Relaxed crystal structures

Ba3Zr2S7 (P42/mnm), relaxed in r2SCAN+rVV10:
{"group": "P4_2/mnm", "cell": {"a": 7.093, "c": 25.371}, "sites": [["Ba", "4f", 0.2457, 0.2457, 0], ["Ba", "8j", 0.2627, 0.2627, 0.1813], ["Zr", "8j", 0.2506, 0.2506, 0.4003], ["S", "4g", 0.7913, 0.2087, 0], ["S", "8j", 0.2176, 0.2176, 0.3019], ["S", "8h", 0, 0.5, 0.0956], ["S", "4e", 0, 0, 0.111], ["S", "4e", 0, 0, 0.4176]]}

Ba2HfTiS6 (P21/c), relaxed in r2SCAN+rVV10:
{"group": "P2_1/n", "cell": {"a": 6.915, "b": 6.885, "c": 9.761, "beta": 89.93}, "sites": [["Ba", "4e", 0.4952, 0.0291, 0.2496], ["Hf", "2a", 0, 0, 0], ["Ti", "2d", 0, 0, 0.5], ["S", "4e", 0.5508, 0.5003, 0.2454], ["S", "4e", 0.7273, 0.2175, 0.5265], ["S", "4e", 0.7177, 0.2259, 0.9738]]}

BaTaNS2 (P4mm), relaxed in r2SCAN+rVV10:
{"group": "P4mm", "cell": {"a": 4.906, "c": 4.268}, "sites": [["Ba", "1a", 0, 0, 0.92], ["Ta", "1b", 0.5, 0.5, 0.4995], ["N", "1b", 0.5, 0.5, 0.9184], ["S", "2c", 0.5, 0, 0.399]]}

BaBiS2F (P4/nmm), relaxed in r2SCAN+rVV10:
{"group": "P4/nmm", "origin": 2, "cell": {"a": 4.143, "c": 14.244}, "sites": [["Ba", "2c", 0.25, 0.25, 0.112], ["Bi", "2c", 0.25, 0.25, 0.6244], ["S", "2c", 0.25, 0.25, 0.3909], ["S", "2c", 0.25, 0.25, 0.7979], ["F", "2a", 0.75, 0.25, 0]]}

BaBiS2F (Aem2), relaxed in r2SCAN+rVV10:
{"group": "Aem2", "cell": {"a": 14.137, "b": 5.871, "c": 6}, "sites": [["Ba", "4c", 0.1112, 0.25, 0.25], ["Bi", "4c", 0.6267, 0.25, 0.2762], ["S", "4c", 0.3875, 0.25, 0.2174], ["S", "4c", 0.8011, 0.25, 0.2504], ["F", "4a", 0, 0, 0.0006]]}

BaBiS2F (Pmn21), relaxed in r2SCAN+rVV10:
{"group": "Pmn2_1", "cell": {"a": 4.152, "b": 14.098, "c": 4.268}, "sites": [["Ba", "2a", 0, 0.1111, 0], ["Bi", "2a", 0, 0.6272, 0.0416], ["S", "2a", 0, 0.3865, 0.9516], ["S", "2a", 0, 0.8019, 0.0006], ["F", "2a", 0, 0.0012, 0.5009]]}
